Relaxed structures: amorphous SiO2/HfO2 with an oxide layer of 50% In and 50% Mg

Each slab has the added oxide between SiO2 below and HfO2 above. Learned potentials melted, quenched and relaxed it. DFT then relaxed only its middle, for up to 12 steps.

A slab (Hf24In4Mg4O106Si24), relaxed in r2SCAN:
162
Lattice="10.5 0 0 0 10.5 0 0 0 28" pbc="T T F"
O 7.549 8.555 5.045
O 9.002 6.321 5.226
O 10.416 8.448 5.182
O 5.518 10.246 5.389
O 6.22 2.295 5.577
Si 8.935 7.883 5.586
O 3.552 1.296 5.687
O 8.865 1.651 5.77
O 2.024 6.709 5.839
O 2.268 9.375 5.798
O 0.997 1.225 5.915
O 8.237 4.099 6.036
O 0.493 4.634 5.985
Si 5.123 1.172 6.067
Si 1.264 8.144 6.086
Si 6.49 9.203 6.124
Si 2.34 0.419 6.321
Si 7.66 2.62 6.289
Si 9.44 5.14 6.255
Si 10.136 1.412 6.74
Si 1.809 5.321 6.705
O 3.163 4.462 7.008
O 5.609 8.139 6.98
O 8.773 8.165 7.195
O 7.305 10.165 7.172
O 9.89 0.076 7.618
O 0.75 8.021 7.635
O 5.156 1.197 7.705
O 9.471 5.821 7.732
O 10.246 2.674 7.769
O 2.434 0.303 7.931
O 7.465 2.416 7.893
Si 8.641 9.618 7.897
O 1.423 5.681 8.258
O 5.323 3.706 8.405
Si 4.047 4.688 8.4
O 4.529 6.225 8.411
Si 0.167 6.698 8.431
Si 5.025 7.752 8.456
Si 6.013 2.256 8.602
O 3.753 8.69 8.872
Si 2.837 9.951 9.21
Mg 9.665 3.461 9.373
O 6.189 7.868 9.55
O 8.307 9.454 9.523
O 3.267 4.381 9.794
O 10.353 7.104 9.932
O 6.168 1.692 10.074
O 1.686 9.412 10.241
O 3.374 0.557 10.358
Si 7.351 8.474 10.474
O 1.007 3.246 10.6
O 9.114 4.879 10.552
O 9.29 2.086 10.814
Si 2.394 3.971 11.066
Si 9.444 6.321 11.063
O 8.143 7.31 11.238
In 7.745 0.896 11.436
Mg 4.67 1.704 11.36
Si 2.17 10.418 11.451
O 6.692 9.439 11.623
Si 0.146 2.272 11.679
O 0.957 0.893 11.787
O 3.232 2.932 12.014
O 2.047 5.151 12.153
O 6.258 1.828 12.545
O 10.253 6.417 12.498
O 2.982 9.997 12.707
O 8.789 0.349 13.115
O 0.188 3.005 13.101
Si 1.105 5.972 13.257
In 6.036 8.901 13.62
O 2.018 7.16 13.816
In 2.309 3.339 13.932
Si 5.931 1.588 14.091
O 5.12 0.2 14.191
O 4.569 7.68 14.26
O 4.865 2.779 14.386
Mg 3.189 0.142 14.488
O 0.852 4.995 14.555
Mg 9.93 3.572 14.905
Si 3.118 7.651 14.92
Hf 8.845 0.249 15.023
O 7.539 9.046 14.985
O 7.174 1.62 15.125
O 2.249 1.696 15.106
O 6.142 4.999 15.29
Si 4.899 4.025 15.43
O 3.358 4.533 15.367
O 2.54 9.11 15.411
O 10.018 1.756 15.526
O 2.943 6.924 16.41
O 0.09 10.161 16.748
Hf 1.178 1.685 16.838
O 0.152 3.774 16.794
O 8.293 6.785 16.787
O 5.213 3.291 16.894
O 5.523 0.031 17.02
O 8.065 0.166 16.993
O 7.91 3.512 16.978
O 5.679 7.062 17.018
In 6.93 8.741 17.015
Hf 1.621 5.211 17.101
O 0.527 6.992 17.078
Hf 6.965 5.399 17.167
Hf 1.584 8.783 17.24
Hf 6.801 1.748 17.358
O 2.52 0.309 17.6
O 2.452 3.136 17.657
Hf 9.492 6.957 18.448
Hf 9.38 3.53 18.479
O 3.075 5.407 18.508
Hf 4.341 7.019 18.45
Hf 4.261 10.348 18.515
Hf 9.417 10.438 18.52
Hf 4.113 3.615 18.578
O 3.083 8.578 18.551
O 8.352 8.683 18.607
O 0.228 1.714 18.775
O 8.165 1.776 18.848
O 8.328 5.261 18.8
O 5.274 1.776 18.934
O 0.391 5.179 18.907
O 5.581 5.183 18.867
O 5.54 8.747 19.008
O 0.353 8.817 18.973
O 4.398 3.492 20.615
O 9.65 3.496 20.605
O 4.399 6.989 20.615
O 9.65 6.988 20.605
O 4.403 10.489 20.613
O 9.653 10.488 20.605
O 1.677 3.484 20.807
O 6.924 3.488 20.81
O 1.678 6.984 20.809
O 6.926 6.987 20.811
O 1.68 10.485 20.804
O 6.927 10.487 20.806
Hf 0.568 1.733 21.089
Hf 5.815 1.736 21.099
Hf 0.564 5.234 21.092
Hf 5.812 5.238 21.1
Hf 0.567 8.733 21.09
Hf 5.816 8.738 21.099
Hf 3.148 3.483 22.199
Hf 8.402 3.487 22.193
Hf 3.15 6.983 22.199
Hf 8.403 6.985 22.194
Hf 3.15 10.483 22.197
Hf 8.404 10.486 22.191
O 2.003 1.732 22.62
O 4.446 1.737 22.57
O 7.258 1.736 22.62
O 9.697 1.739 22.559
O 2.002 5.232 22.622
O 4.443 5.238 22.573
O 7.256 5.237 22.623
O 9.696 5.239 22.566
O 2.003 8.735 22.621
O 4.445 8.736 22.57
O 7.257 8.738 22.621
O 9.698 8.736 22.561

A slab (Hf24In4Mg4O106Si24), relaxed in r2SCAN:
162
Lattice="10.5 0 0 0 10.5 0 0 0 29" pbc="T T F"
O 5.884 4.93 5.496
O 6.747 2.186 5.583
O 7.482 9.965 5.649
O 4.007 6.961 5.781
O 6.456 7.503 5.794
O 4.28 2.982 5.945
O 2.08 8.963 5.989
O 2.395 1.121 6.065
O 1.711 3.65 6.149
O 1.597 6.34 6.118
Si 5.82 3.424 6.152
Si 5.43 6.338 6.224
Si 7.099 0.85 6.449
Si 2.645 7.499 6.47
O 8.898 7.745 6.507
Si 7.484 8.54 6.46
Si 2.865 2.581 6.585
O 9.919 5.189 6.568
Si 1.023 4.974 6.76
Si 1.762 10.338 6.819
O 0.201 0.15 7.149
O 5.765 0.5 7.349
Si 9.241 6.435 7.397
O 8.332 1.097 7.469
O 6.34 3.605 7.693
O 5.428 6.012 7.839
O 7.07 8.876 8.008
O 7.943 5.783 8.089
O 2.886 7.628 8.075
O 3.097 2.569 8.185
Si 9.657 0.679 8.279
O 2.472 10.2 8.263
O 1.308 4.886 8.362
Si 6.574 5.019 8.476
O 10.321 6.966 8.519
Si 6.027 9.979 8.599
Si 3.154 8.936 8.997
O 10.076 2.051 9.073
O 4.735 9.194 9.127
O 9.463 10 9.384
Si 0.685 5.913 9.46
Si 3.109 2.609 9.799
O 6.452 0.416 9.861
O 6.411 4.868 10.046
O 3.932 3.929 10.317
O 1.854 6.642 10.253
O 3.97 1.335 10.354
O 1.657 2.678 10.508
O 2.696 8.979 10.532
Si 0.132 2.118 10.603
O 10.396 5.216 10.683
Si 5.452 1.075 10.966
Si 5.361 4.133 11.02
Si 9.784 9.818 10.997
Si 1.732 7.909 11.237
O 0.176 0.67 11.315
O 5.997 2.642 11.345
O 0.247 8.52 11.293
O 9.561 3.018 11.455
Si 9.593 4.586 11.938
O 8.535 9.693 11.933
O 8.324 5.583 12.093
O 5.62 0.387 12.385
O 5.354 4.977 12.399
O 2.329 7.44 12.632
Mg 7.06 9.709 13.062
Mg 6.602 2.24 13.233
Hf 6.848 5.826 13.384
O 10.088 4.364 13.527
O 6.517 7.834 13.749
O 7.55 3.87 13.884
Si 2.373 6.764 14.097
O 2.68 5.193 14.195
O 7.467 0.825 14.263
O 5.239 2.562 14.615
Si 8.945 4.137 14.682
O 0.653 0.666 14.827
O 0.952 7.128 14.798
Mg 9.237 0.952 14.942
O 3.578 7.556 14.857
In 4.199 4.215 15.064
O 5.78 5.774 15.198
O 8.631 5.564 15.441
In 0.691 8.986 15.425
Hf 5.407 7.75 15.468
In 5.827 0.943 15.646
Si 1.936 0.996 15.741
O 2.675 2.419 15.651
O 2.73 10.036 15.684
O 9.116 2.899 15.77
O 9.262 9.631 15.885
O 6.243 9.515 16.07
O 4.113 4.626 17.244
Hf 7.98 5.971 17.297
O 6.705 7.563 17.279
O 4.418 0.844 17.358
O 1.634 0.872 17.404
O 6.804 4.261 17.397
O 4.125 7.889 17.411
O 1.551 8.079 17.417
O 7.276 1.009 17.451
O 1.6 4.564 17.465
Hf 8.079 9.34 17.45
In 2.983 2.739 17.728
Hf 8.257 2.817 17.778
Hf 2.778 6.21 17.821
Hf 3.052 9.699 17.787
O 9.187 7.528 17.902
O 9.19 4.745 18.268
O 9.893 2.419 18.721
O 9.698 9.873 18.674
Hf 5.711 0.902 18.975
Hf 0.447 4.19 19.02
Hf 5.507 4.445 18.962
Hf 5.521 7.845 19.014
Hf 0.263 8.207 18.993
Mg 0.496 0.871 19.095
O 4.568 2.662 19.128
O 4.476 9.671 19.244
O 4.237 6.143 19.256
O 6.963 9.527 19.301
O 6.863 6.13 19.392
O 1.427 6.232 19.39
O 1.751 9.651 19.437
O 1.787 2.692 19.489
O 7.041 2.664 19.462
O 0.528 0.916 21.096
O 5.78 0.914 21.098
O 0.525 4.404 21.106
O 5.776 4.403 21.1
O 0.527 7.902 21.095
O 5.778 7.904 21.093
O 3.053 0.907 21.286
O 8.303 0.91 21.294
O 3.05 4.403 21.3
O 8.301 4.407 21.303
O 3.049 7.9 21.284
O 8.3 7.908 21.291
Hf 1.933 2.654 21.585
Hf 7.185 2.658 21.587
Hf 1.933 6.151 21.585
Hf 7.185 6.156 21.582
Hf 1.937 9.654 21.573
Hf 7.188 9.658 21.581
Hf 4.519 0.903 22.677
Hf 9.773 0.907 22.68
Hf 4.521 4.401 22.682
Hf 9.769 4.406 22.689
Hf 4.518 7.901 22.672
Hf 9.769 7.907 22.678
O 5.809 6.155 23.049
O 0.561 9.658 23.04
O 5.809 9.655 23.044
O 3.37 2.649 23.111
O 0.561 2.653 23.059
O 5.809 2.655 23.057
O 8.621 2.656 23.116
O 0.559 6.158 23.056
O 3.371 6.156 23.108
O 8.619 6.162 23.11
O 3.37 9.651 23.098
O 8.622 9.657 23.109

A slab (Hf24In4Mg4O106Si24), relaxed in r2SCAN:
162
Lattice="10.5 0 0 0 10.5 0 0 0 29" pbc="T T F"
O 0.84 8.941 5.414
O 9.098 7.178 5.657
O 5.346 7.885 5.733
O 3.725 9.862 5.677
O 8.989 4.465 5.919
O 6.382 10.398 5.868
O 1.665 0.791 5.981
O 8.192 1.866 6.074
O 2.261 3.598 6.145
O 4.191 5.452 6.11
O 6.791 5.821 6.134
Si 2.143 9.735 6.118
Si 9.937 8.491 6.193
Si 5.168 9.394 6.301
O 8.937 9.77 6.283
Si 8.383 5.905 6.403
Si 5.375 6.476 6.532
Si 7.77 0.373 6.582
Si 1.586 2.216 6.743
Si 9.028 3.075 6.771
O 0.037 2.566 6.949
Si 2.922 4.879 6.937
O 1.899 6.135 7.176
O 2.336 8.826 7.479
O 10.449 7.977 7.648
O 5.347 9.317 7.93
O 8.534 5.994 8.028
Si 1.474 7.513 7.956
O 2.355 1.893 8.13
O 5.153 6.781 8.129
O 7.542 0.557 8.177
O 8.458 3.424 8.269
O 3.437 4.273 8.368
Si 5.214 8.133 9.044
Si 8.52 4.809 9.139
Si 2.932 2.97 9.183
O 1.616 7.177 9.511
Si 7.016 0.539 9.7
O 5.395 0.362 9.832
O 9.951 4.721 9.947
O 3.881 8.391 9.912
O 4.128 2.525 10.138
O 1.73 3.458 10.112
O 6.319 7.698 10.116
O 7.553 5.368 10.297
O 7.59 9.769 10.513
Si 2.659 7.652 10.639
O 7.368 1.825 10.666
Si 4.432 1.128 10.887
Si 0.475 3.984 10.921
O 3.011 0.442 11.175
Si 7.034 6.668 11.153
O 3.193 6.345 11.436
O 10.313 2.704 11.644
O 1.858 8.633 11.618
O 8.043 7.762 11.954
O 1.079 4.912 12.147
Si 7.387 9.284 12.069
O 5.31 1.336 12.237
Si 6.939 1.593 12.249
O 6.066 6.017 12.21
Si 2.112 10.098 12.249
O 0.63 0.294 12.394
Si 2.565 5.446 12.604
O 7.757 0.253 12.783
Si 0.307 1.796 12.888
O 6.03 8.989 12.979
O 3.627 4.269 13.075
O 7.11 2.868 13.195
O 2.908 9.992 13.608
O 1.655 2.285 13.697
In 5.424 5.283 13.896
O 9.661 2.071 14.011
O 9.152 5.284 13.958
O 2.217 6.249 13.961
Mg 0.487 5.616 14.509
Hf 8.368 3.622 14.557
O 4.844 7.263 14.609
Si 5.777 8.623 14.557
Hf 3.075 3.182 14.851
O 6.859 4.773 15.339
O 7.16 8.178 15.306
Mg 0.362 2.423 15.512
O 5.079 9.775 15.52
O 1.468 4.09 15.62
In 8.246 6.496 15.581
In 2.595 10.17 15.555
O 4.254 4.647 15.655
In 3.287 6.603 15.837
O 3.752 1.595 15.908
O 1.956 8.169 15.977
O 0.711 0.644 16.053
O 10.272 6.435 16.21
O 9.464 3.596 16.276
Hf 5.422 0.631 17.178
Mg 5.631 4.679 17.227
O 6.473 2.462 17.429
O 7.106 9.973 17.438
O 1.953 5.99 17.54
O 7.278 6.268 17.473
Hf 0.257 4.651 17.575
O 4.548 6.64 17.742
Hf 0.832 7.864 17.664
Mg 6.104 7.973 17.674
O 1.994 9.807 17.735
O 1.218 2.707 17.851
Hf 0.476 0.715 17.995
O 4.797 9.373 18.232
O 9.972 9.308 18.264
O 4.056 1.221 18.655
O 9.178 1.246 18.689
O 4.118 4.177 18.654
O 10.128 6.495 18.694
O 9.218 4.156 18.806
Hf 7.735 2.693 18.995
Hf 2.808 2.771 19.147
Hf 3.207 5.972 19.105
Hf 8.143 9.883 19.063
Hf 8.255 6.019 19.179
Hf 3.231 9.858 19.234
O 2.14 7.905 19.457
O 7.269 7.982 19.54
O 6.87 4.479 19.646
O 1.716 0.916 19.698
O 6.881 0.931 19.708
O 1.73 4.521 19.663
O 2.948 2.702 21.289
O 8.196 2.713 21.281
O 2.949 6.208 21.288
O 8.199 6.199 21.28
O 2.946 9.704 21.288
O 8.194 9.701 21.28
O 0.422 2.707 21.475
O 5.67 2.706 21.475
O 0.425 6.207 21.48
O 5.673 6.205 21.473
O 0.42 9.706 21.475
O 5.668 9.707 21.476
Hf 1.539 0.956 21.771
Hf 6.785 0.956 21.764
Hf 1.542 4.456 21.771
Hf 6.793 4.456 21.766
Hf 1.541 7.957 21.773
Hf 6.788 7.956 21.763
Hf 4.207 2.704 22.871
Hf 9.454 2.705 22.865
Hf 4.21 6.204 22.869
Hf 9.454 6.203 22.867
Hf 4.204 9.704 22.872
Hf 9.452 9.704 22.864
O 2.913 0.954 23.243
O 8.162 0.957 23.229
O 2.918 4.457 23.241
O 8.165 4.458 23.242
O 2.916 7.957 23.244
O 8.164 7.953 23.233
O 0.103 0.955 23.293
O 5.356 0.956 23.296
O 0.107 4.454 23.295
O 5.36 4.455 23.294
O 0.104 7.957 23.296
O 5.358 7.954 23.292

A slab (Hf24In4Mg4O106Si24), relaxed in r2SCAN:
162
Lattice="10.5 0 0 0 10.5 0 0 0 29" pbc="T T F"
O 9.739 0.756 5.441
O 1.187 9.284 5.571
O 9.006 8.667 5.769
O 8.738 3.546 5.868
O 8.251 6.157 5.853
Si 10.173 9.781 6.028
O 2.245 6.961 6.228
O 3.973 8.956 6.17
O 6.047 0.08 6.286
Si 9.345 2.083 6.352
O 5.645 2.652 6.378
O 3.972 4.904 6.377
O 6.487 8.022 6.439
Si 2.411 8.58 6.443
Si 8.047 7.609 6.566
Si 8.325 4.835 6.79
Si 5.438 9.182 6.846
O 3.032 2.526 6.896
O 0.265 2.458 7.018
Si 4.377 3.445 7.01
Si 6.451 1.424 7.09
O 8.058 1.578 7.212
Si 2.793 5.747 7.156
O 1.712 4.614 7.628
O 6.914 4.845 7.637
O 10.213 9.863 7.649
Si 1.647 2.975 7.651
O 9.506 5.06 7.902
O 2.159 9.079 7.979
O 8.411 7.379 8.175
O 3.34 6.514 8.469
O 5.422 9.258 8.489
O 5.941 1.275 8.623
O 4.755 3.789 8.57
O 0.404 7.352 8.572
Si 0.667 8.96 8.592
Si 9.608 6.411 8.801
Si 6.05 4.673 9.018
O 1.731 2.239 9.08
O 5.644 6.154 9.516
Si 5.996 10.407 9.509
Si 4.258 6.935 9.701
O 6.929 3.861 10.088
O 0.588 9.539 10.078
O 7.505 10.042 10.08
O 9.384 6.071 10.316
Si 1.241 2.54 10.628
O 5.129 0.155 10.847
O 3.853 7.782 10.885
O 10.214 2.865 11.043
O 2.202 3.752 11.166
O 1.497 1.094 11.52
Si 0.651 10.136 11.539
Mg 9.57 4.72 11.568
Si 7.967 9.911 11.642
Si 6.544 3.763 11.655
O 5.535 2.534 11.94
O 9.536 10.481 11.909
O 5.711 5.091 11.961
Si 5.556 0.944 12.208
O 7.616 8.469 12.224
O 7.184 0.626 12.453
O 7.93 3.656 12.47
Mg 9.121 2.045 12.608
Si 1.996 4.495 12.639
O 1.404 9.281 12.628
O 0.62 5.331 12.742
O 3.375 5.247 13.078
Si 4.969 5.487 13.342
O 4.561 0.589 13.395
In 2.646 1.239 13.586
O 1.702 3.153 13.552
O 5.54 7 13.593
Si 7.116 7.658 13.598
O 8.178 6.494 13.858
Mg 10.121 6.418 14.142
Si 1.758 8.819 14.231
O 9.491 2.804 14.393
O 3.258 8.252 14.377
O 5.577 4.508 14.512
O 0.578 7.912 14.728
O 6.744 8.802 14.669
O 1.836 10.345 14.877
In 7.698 3.7 15
O 2.781 2.106 15.518
Hf 0.769 3.36 15.47
Hf 4.927 8.377 15.499
O 9.98 5.085 15.601
O 6.32 2.276 15.729
In 4.423 3.341 15.942
O 2.588 4.699 15.851
O 0.327 1.615 16.367
O 5.064 6.729 16.499
Hf 2.511 0.571 16.901
O 3.71 9.452 16.87
In 6.198 0.765 17.207
O 7.807 4.398 17.219
O 6.036 9.139 17.245
O 0.999 9.591 17.414
O 0.811 4.123 17.455
Hf 9.665 5.605 17.52
O 8.193 10.375 17.478
O 4.204 1.606 17.583
O 4.581 4.515 17.724
Hf 2.611 5.456 17.706
Hf 10.037 0.445 17.804
O 8.212 6.999 17.801
Hf 6.26 5.854 17.866
O 0.75 6.693 18.016
O 1.605 1.397 18.57
O 3.092 7.252 18.62
O 6.466 2.046 18.82
Hf 4.534 8.745 18.786
Hf 7.687 8.782 18.771
O 9.522 2.015 18.981
Hf 1.277 8.417 18.982
Mg 4.673 2.979 19.094
Hf 0.836 3.065 19.131
Hf 7.887 3.276 19.069
O 6.041 7.352 19.114
O 2.539 4.317 19.401
O 9.648 4.611 19.393
O 9.759 9.431 19.363
O 6.408 4.643 19.521
O 2.796 9.681 19.485
O 6.164 9.902 19.542
O 0.945 3.326 21.121
O 4.469 3.327 21.123
O 7.957 3.324 21.126
O 0.959 8.577 21.119
O 4.479 8.578 21.116
O 7.969 8.575 21.121
O 0.96 0.604 21.312
O 4.465 0.606 21.31
O 7.963 0.606 21.319
O 0.962 5.852 21.319
O 4.467 5.853 21.32
O 7.963 5.855 21.325
Hf 2.712 4.746 21.603
Hf 6.215 4.74 21.612
Hf 9.709 4.74 21.609
Hf 2.713 9.995 21.596
Hf 6.215 9.991 21.6
Hf 9.711 9.99 21.602
Hf 0.956 2.078 22.704
Hf 4.461 2.076 22.704
Hf 7.959 2.077 22.711
Hf 0.965 7.329 22.705
Hf 4.47 7.331 22.704
Hf 7.968 7.331 22.711
O 2.71 0.936 23.122
O 6.207 0.931 23.127
O 9.712 0.931 23.129
O 2.704 3.376 23.071
O 6.209 3.374 23.089
O 9.703 3.374 23.087
O 2.716 6.189 23.128
O 6.215 6.186 23.136
O 9.718 6.184 23.133
O 2.72 8.629 23.068
O 6.22 8.628 23.079
O 9.716 8.627 23.082

A slab (Hf24In4Mg4O106Si24), relaxed in r2SCAN:
162
Lattice="10.5 0 0 0 10.5 0 0 0 28" pbc="T T F"
O 0.157 7.94 5.029
O 8.508 2.124 5.062
O 2.84 7.321 5.112
O 8 7.351 5.073
O 0.565 1.267 5.216
O 2.162 9.77 5.226
O 5.884 2.443 5.301
O 5.411 6.386 5.277
O 3.276 1.653 5.433
O 7.429 4.682 5.43
O 9.048 9.944 5.428
Si 1.643 8.293 5.609
Si 9.534 1 5.695
Si 7.337 3.072 5.735
Si 6.974 6.236 5.748
Si 9.2 8.319 5.679
Si 1.981 0.748 5.842
Si 3.934 6.487 5.971
O 3.195 5.057 6.196
Si 4.66 1.943 6.251
O 4.979 0.571 7.067
O 1.437 8.235 7.206
O 9.583 1.3 7.298
O 7.467 2.858 7.343
O 4.41 3.12 7.34
O 7.012 6.582 7.35
O 9.196 7.953 7.282
O 4.149 7.168 7.413
O 1.915 0.639 7.487
Si 3.121 4.091 7.484
O 1.792 3.168 7.616
O 7.395 0.229 7.913
Si 8.22 1.629 8.101
Si 5.835 0.018 8.32
Si 8.152 7.243 8.31
O 5.514 8.953 8.376
Si 1.863 1.843 8.579
Si 4.421 7.901 8.807
Si 1.525 8.232 8.843
O 3.411 4.857 8.872
O 8.703 6.03 9.233
O 3.045 8.598 9.263
O 7.632 8.311 9.376
O 1.207 6.739 9.461
O 0.708 1.418 9.568
O 5.47 0.731 9.681
O 8.543 1.871 9.653
O 2.983 2.356 9.69
O 0.615 9.315 9.656
O 4.922 7.002 10.134
Si 3.305 3.913 10.197
Si 0.86 0.15 10.587
O 4.693 3.619 10.908
Mg 5.814 5.143 10.851
Si 1.175 5.949 10.891
Si 8.851 6.016 10.865
Si 8.671 1.054 11.04
Mg 4.388 1.504 10.99
O 2.184 4.683 11.047
Si 7.757 8.611 10.952
O 10.235 5.259 11.15
O 7.851 10.188 11.104
O 2.238 0.187 11.389
O 8.937 7.576 11.419
O 10.117 0.523 11.557
O 7.609 5.295 11.572
Si 5.03 7.527 11.797
O 6.48 8.25 11.844
O 8.104 2.145 12.076
O 1.387 7.024 12.07
O 3.918 8.474 12.339
O 5.243 6.099 12.503
O 4.252 1.327 12.936
In 2.979 10.065 13.221
Mg 6.847 5.526 13.431
Si 7.749 2.238 13.616
Si 1.467 6.894 13.684
O 6.833 3.564 13.988
O 2.543 5.756 14.042
O 6.903 1.027 14.222
O 1.827 8.422 14.229
O 0.049 6.411 14.385
O 9.067 2.664 14.521
Hf 4.977 1.516 14.728
O 1.155 0.701 14.794
O 4.057 10.278 15.123
O 4.187 3.287 15.277
O 7.492 5.735 15.327
Hf 0.292 2.293 15.573
Hf 3.304 4.995 15.688
Hf 7.596 3.822 15.936
O 4.578 6.545 15.942
In 0.974 9.435 15.856
Mg 4.152 8.533 16.031
O 1.506 3.824 16.27
Hf 10.456 6.027 16.32
O 1.851 6.522 16.572
O 10.07 8.127 16.596
O 6.337 2.393 16.719
O 9.463 4.05 16.695
O 9.7 1.264 16.759
In 6.428 6.628 16.931
O 5.962 8.612 16.926
O 2.518 8.951 17.259
O 2.151 1.388 17.682
O 6.722 4.743 17.728
O 3.49 4.865 17.872
O 9.129 6.316 17.901
Hf 2.239 3.313 18.377
Hf 5.905 3.129 18.514
Hf 2.434 6.616 18.49
Hf 9.416 8.315 18.539
O 7.989 10.117 18.506
Hf 9.399 1.042 18.636
O 1.054 5.026 18.691
Hf 6.12 9.332 18.734
O 0.246 10.107 18.749
Hf 2.489 10.256 18.73
O 4.458 10.403 18.815
In 9.545 4.484 18.854
O 7.741 2.456 19.154
O 0.312 2.556 19.158
O 4.074 2.615 19.161
O 4.084 7.542 19.171
O 0.711 7.582 19.203
O 7.472 7.729 19.169
O 2.358 3.739 20.79
O 5.856 3.745 20.787
O 9.357 3.739 20.785
O 2.359 8.987 20.789
O 5.857 8.994 20.785
O 9.354 8.99 20.786
O 2.356 1.21 20.981
O 5.856 1.217 20.98
O 9.357 1.213 20.981
O 2.356 6.46 20.983
O 5.856 6.467 20.986
O 9.357 6.462 20.976
Hf 0.608 2.326 21.271
Hf 4.106 2.33 21.271
Hf 7.607 2.331 21.268
Hf 0.607 7.576 21.268
Hf 4.105 7.579 21.273
Hf 7.607 7.581 21.269
Hf 2.356 4.99 22.374
Hf 5.856 4.993 22.374
Hf 9.356 4.992 22.368
Hf 2.356 10.24 22.373
Hf 5.856 10.244 22.369
Hf 9.355 10.241 22.371
O 0.606 3.696 22.742
O 4.107 3.698 22.746
O 7.607 3.699 22.742
O 0.605 8.946 22.74
O 4.107 8.948 22.746
O 7.606 8.949 22.744
O 0.606 0.888 22.8
O 4.105 0.89 22.797
O 7.605 0.891 22.794
O 0.603 6.139 22.797
O 4.104 6.139 22.801
O 7.609 6.141 22.796

A slab (Hf24In4Mg4O106Si24), relaxed in r2SCAN:
162
Lattice="10.5 0 0 0 10.5 0 0 0 29" pbc="T T F"
O 2.934 7.616 5.347
O 2.021 5.082 5.5
O 2.283 10.496 5.715
O 10.009 3.853 5.866
O 4.697 5.555 5.905
Si 3.159 6.142 6.031
O 1.854 2.555 6.12
O 7.084 4.106 6.121
Si 2.674 8.983 6.229
Si 1.091 3.98 6.299
O 6.705 0.15 6.479
Si 2.622 1.268 6.699
O 4.266 1.364 6.686
Si 8.585 3.684 6.712
O 9.384 10.019 6.676
Si 6.032 5.204 6.795
O 4.204 9.258 6.806
O 6.965 6.523 7.048
Si 5.177 0.056 7.086
O 8.49 2.088 7.056
O 1.292 8.655 7.06
Si 8.154 0.487 7.207
O 9.471 7.399 7.279
Si 10.236 8.835 7.471
O 2.877 6.383 7.618
O 1.141 4.42 7.865
O 8.774 4.814 7.893
Si 8.352 6.4 7.911
O 2.164 1.002 8.258
O 5.543 4.683 8.269
O 5.476 10.496 8.649
Si 2.068 5.465 8.681
O 8.065 0.122 8.785
O 10.206 9.215 9.052
O 4.808 2.322 9.408
Si 5.782 3.602 9.428
O 8.148 6.866 9.449
O 0.996 6.393 9.462
O 7.313 3.147 9.597
Si 1.637 1.206 9.746
O 3.084 4.918 9.838
Si 4.701 0.778 9.902
Si 9.241 10.284 9.956
O 1.493 2.793 10.067
O 0.217 0.647 10.249
O 3.078 0.648 10.467
O 9.609 3.627 10.755
O 5.358 4.394 10.784
Si 8.233 2.785 10.888
Si 8.464 7.532 10.916
O 8.572 9.157 10.95
O 8.447 1.203 11.149
Si 0.874 6.545 11.06
Si 0.638 3.509 11.241
O 5.47 0.417 11.29
Si 3.731 4.496 11.303
O 9.902 6.981 11.483
O 2.017 7.589 11.537
O 1.121 5.008 11.688
O 7.304 7.041 11.902
O 3.319 3.137 11.982
O 7.465 3.321 12.254
In 6.336 5.37 12.37
O 4.043 5.611 12.439
Mg 2.721 1.388 12.514
O 0.779 2.429 12.481
O 4.352 8.812 12.466
Si 2.725 8.48 12.704
Si 5.15 10.207 12.736
O 2.056 9.921 12.966
In 7.625 1.548 13.389
O 4.247 0.706 13.687
O 6.5 10.258 13.681
Si 0.256 2.118 13.985
O 9.527 1.03 14.078
O 2.597 7.59 14.066
Mg 3.229 5.704 14.24
O 6.116 5.435 14.353
O 10.214 3.412 14.695
O 1.486 1.405 14.754
Mg 2.832 10.359 14.807
O 8.748 5.619 15.03
O 6.493 2.274 15.089
Si 7.224 6.045 15.346
O 1.402 5.649 15.403
In 0.905 7.63 15.44
O 9.662 8.746 15.61
Hf 5.654 0.409 15.698
O 7.164 7.617 15.709
In 0.029 0.111 15.817
O 3.868 4.763 15.855
O 1.713 9.433 16.045
Hf 10.23 4.75 16.09
O 4.259 9.589 16.055
Hf 5.416 3.538 16.422
O 4.398 1.755 16.606
O 6.779 5.191 16.708
O 7.352 10.421 16.774
Hf 8.275 8.502 17.068
O 9.558 6.619 17.438
O 9.878 0.958 17.521
O 1.25 4.023 17.47
Hf 2.87 5.42 17.517
O 1.657 7.272 17.504
O 9.197 3.854 17.703
Hf 3.038 8.989 17.701
O 4.131 7.062 17.885
O 6.57 2.884 17.955
Hf 7.985 1.579 18.15
Mg 3.083 1.932 18.183
O 2.032 0.169 18.26
O 4.195 4.079 18.332
Hf 8.009 5.452 18.319
O 7.163 7.42 18.401
O 10.005 8.972 18.799
O 4.78 9.535 18.835
Hf 0.52 7.223 19.238
Hf 0.271 0.331 19.333
Hf 0.267 3.79 19.269
Hf 5.339 7.613 19.392
O 7.179 0.427 19.456
O 1.784 5.439 19.473
O 1.487 2.169 19.58
O 9.339 2.068 19.738
O 2.285 8.456 19.672
O 4.142 1.881 19.828
O 6.946 4.87 19.84
O 9.574 5.515 19.807
Hf 5.138 3.877 20.279
Hf 5.346 0.378 20.488
O 4.425 6.021 20.519
O 6.826 7.323 20.918
O 6.262 2.415 21.05
O 1.275 0.017 21.171
O 4.802 8.709 21.172
O 0.91 3.873 21.296
O 1.129 7.133 21.311
O 9.286 10.492 21.294
Hf 2.487 1.881 21.433
O 9.172 7.351 21.548
Hf 8.092 1.738 21.585
O 3.535 3.699 21.585
Hf 2.429 5.494 21.61
Hf 8.125 5.561 21.55
Hf 2.718 8.918 21.619
O 8.781 3.657 21.79
O 3.713 0.342 21.857
O 6.785 0.154 21.953
Hf 7.788 8.861 21.956
O 6.216 5.074 22.33
Hf 5.343 6.938 22.409
O 3.348 7.084 22.671
Hf 0.093 0.091 22.883
Hf 10.418 3.706 22.99
Hf 0.032 7.244 23.009
O 1.306 1.922 23.096
O 1.387 8.969 23.249
O 9.302 1.741 23.277
O 1.298 5.348 23.319
O 9.322 5.532 23.33
O 6.618 8.064 23.361
O 9.36 9.001 23.434
